Relaxed structures: I41/amd Sn(100) on Pmmn Cu3Al(100)

5 cells of Sn(100) on 4 of Cu3Al(100), with [01-1] along [01-1]; the film is strained by +3.2% and −4.4% in the plane and +1.0% along its normal. The learned potential PET-MAD placed the film on the substrate, for up to three pairs of terminations. DFT then relaxed up to 6 Å on each side of the interface, with the rest of the substrate held and the rest of the film rigid, and the same atoms of each slab alone.

The strained slab of I41/amd Sn(100) alone (Sn40), relaxed in r2SCAN+rVV10:
40
Lattice="4.4982 5.0961 0 -8.9964 10.1922 0 0 0 22.4" pbc="T T F"
Sn 0.052 3.762 6.723
Sn -3.076 4.013 6.724
Sn 2.321 6.052 6.724
Sn -0.85 6.819 6.723
Sn -3.977 7.071 6.724
Sn -1.747 9.877 6.723
Sn -4.876 10.129 6.723
Sn -8.046 10.896 6.723
Sn -2.648 12.935 6.723
Sn -5.775 13.186 6.724
Sn 0.051 3.799 9.68
Sn -3.076 3.979 9.681
Sn 2.321 6.018 9.681
Sn -0.849 6.856 9.679
Sn -3.977 7.037 9.681
Sn -1.748 9.914 9.68
Sn -4.875 10.095 9.68
Sn -8.046 10.933 9.68
Sn -2.649 12.972 9.68
Sn -5.776 13.152 9.681
Sn -3.049 3.874 12.68
Sn 0.019 3.905 12.68
Sn 2.349 5.912 12.68
Sn -3.948 6.932 12.68
Sn -0.881 6.962 12.68
Sn -4.848 9.989 12.68
Sn -1.78 10.02 12.68
Sn -8.078 11.039 12.68
Sn -5.748 13.047 12.68
Sn -2.68 13.078 12.68
Sn 0.086 3.424 15.625
Sn -3.1 4.349 15.63
Sn 2.298 6.388 15.63
Sn -0.813 6.481 15.625
Sn -3.999 7.407 15.63
Sn -1.713 9.539 15.625
Sn -4.899 10.464 15.63
Sn -8.01 10.558 15.625
Sn -2.612 12.597 15.625
Sn -5.798 13.522 15.63
